Relaxed structures from a DFT study of the reaction Cu(acac)2* → Cu(acac)* + acac* on Al-terminated θ-CuAl2(001) precovered with 2.7 C2H5 per nm²

They can include metastable forms and reference structures, such as a clean host or a free molecule. Learned potentials proposed many of the starting structures, and made any amorphous part.

A slab (Al80C10Cu30H25), relaxed in rev-vdW-DF2 with the first 60 atoms held:
145
Lattice="13.5152 0 0 0 13.5152 0 0 0 25" pbc="T T F"
Al 2.275 0.068 6
Al 5.474 0.428 6
Al 13.447 2.275 6
Al 3.131 2.635 6
Al 7.681 2.771 6
Al 10.88 3.131 6
Al 5.338 4.978 6
Al 8.537 5.338 6
Al 13.087 5.474 6
Al 2.771 5.834 6
Al 10.744 7.681 6
Al 0.428 8.041 6
Al 4.978 8.177 6
Al 8.177 8.537 6
Al 2.635 10.384 6
Al 5.834 10.744 6
Al 10.384 10.88 6
Al 0.068 11.24 6
Al 8.041 13.087 6
Al 11.24 13.447 6
Cu 0 0 7.218
Cu 9.461 1.352 7.218
Cu 5.406 2.703 7.218
Cu 1.352 4.055 7.218
Cu 10.812 5.406 7.218
Cu 6.758 6.758 7.218
Cu 2.703 8.109 7.218
Cu 12.164 9.461 7.218
Cu 8.109 10.812 7.218
Cu 4.055 12.164 7.218
Al 3.987 0.924 8.435
Al 7.186 1.284 8.435
Al 11.736 1.419 8.435
Al 1.419 1.779 8.435
Al 9.393 3.627 8.435
Al 12.591 3.987 8.435
Al 3.627 4.122 8.435
Al 6.826 4.482 8.435
Al 1.284 6.33 8.435
Al 4.482 6.69 8.435
Al 9.033 6.826 8.435
Al 12.232 7.186 8.435
Al 6.69 9.033 8.435
Al 9.889 9.393 8.435
Al 0.924 9.529 8.435
Al 4.122 9.889 8.435
Al 12.096 11.736 8.435
Al 1.779 12.096 8.435
Al 6.33 12.232 8.435
Al 9.529 12.591 8.435
Cu 0 0 9.653
Cu 9.461 1.352 9.653
Cu 5.406 2.703 9.653
Cu 1.352 4.055 9.653
Cu 10.812 5.406 9.653
Cu 6.758 6.758 9.653
Cu 2.703 8.109 9.653
Cu 12.164 9.461 9.653
Cu 8.109 10.812 9.653
Cu 4.055 12.164 9.653
Al 8.525 5.259 10.748
Al 2.308 0.133 10.786
Al 5.527 0.428 10.775
Al 13.411 2.305 10.799
Al 5.296 4.971 10.829
Al 13.127 5.497 10.776
Al 10.7 7.682 10.821
Al 0.443 8.014 10.78
Al 4.991 8.175 10.801
Al 2.651 10.368 10.841
Al 5.849 10.713 10.802
Al 10.38 10.894 10.815
Al 0.098 11.227 10.806
Al 8.041 13.105 10.813
Al 11.224 13.442 10.817
Al 3.177 2.704 10.907
Al 7.684 2.713 10.881
Al 10.827 3.144 10.895
Al 2.748 5.839 10.873
Al 8.126 8.538 10.886
Cu 5.449 2.708 12.149
Cu 10.833 5.395 12.117
Cu 6.743 6.755 12.122
Cu 2.704 8.094 12.132
Cu 12.16 9.443 12.122
Cu 8.088 10.778 12.149
Cu 4.072 12.131 12.111
Cu 0.007 13.51 12.119
Cu 9.444 1.389 12.181
Cu 1.418 4.088 12.175
Al 1.502 1.739 13.047
Al 7.08 4.437 12.993
Al 4.452 6.527 13.015
Al 12.489 7.101 12.963
Al 4.374 9.793 12.996
Al 6.395 12.413 12.984
Al 4.017 0.886 13.056
Al 11.785 1.486 13.054
Al 12.651 3.984 13.056
Al 9.029 6.756 13.069
Al 9.872 9.28 13.052
Al 0.937 9.542 13.078
Al 12.026 11.743 13.066
Al 1.78 12.042 13.064
Al 9.529 12.592 13.097
Al 7.267 1.5 13.517
Al 3.63 3.91 13.509
Al 1.575 6.26 13.535
Al 6.918 8.909 13.535
Al 9.686 3.606 13.558
C 7.279 1.5 15.539
C 3.814 3.6 15.498
C 10.053 3.642 15.546
C 7.094 8.78 15.542
H 12.075 4.49 15.642
C 1.602 6.381 15.551
H 4.064 2.537 15.653
H 5.864 4.366 15.669
H 10.786 5.703 15.734
H 0.319 8.155 15.736
H 8.32 1.294 15.846
H 7.595 7.826 15.78
H 2.063 8.509 15.782
H 5.285 0.637 15.884
H 7.051 2.517 15.895
H 10.357 2.631 15.868
H 0.849 5.656 15.912
H 2.572 6.038 15.937
H 7.783 9.58 15.869
H 6.598 12.966 15.932
H 2.83 3.757 15.972
H 9.07 3.827 16.016
C 11.06 4.68 16.043
H 5.058 8.089 15.977
H 4.626 5.556 16.087
C 1.296 7.779 16.093
H 5.26 9.845 16.104
C 6.334 0.49 16.195
C 4.878 4.484 16.154
C 5.762 8.88 16.291
H 11.153 4.679 17.142
H 5.017 4.248 17.223
H 1.259 7.8 17.195
H 6.354 0.562 17.296
H 5.89 8.785 17.383
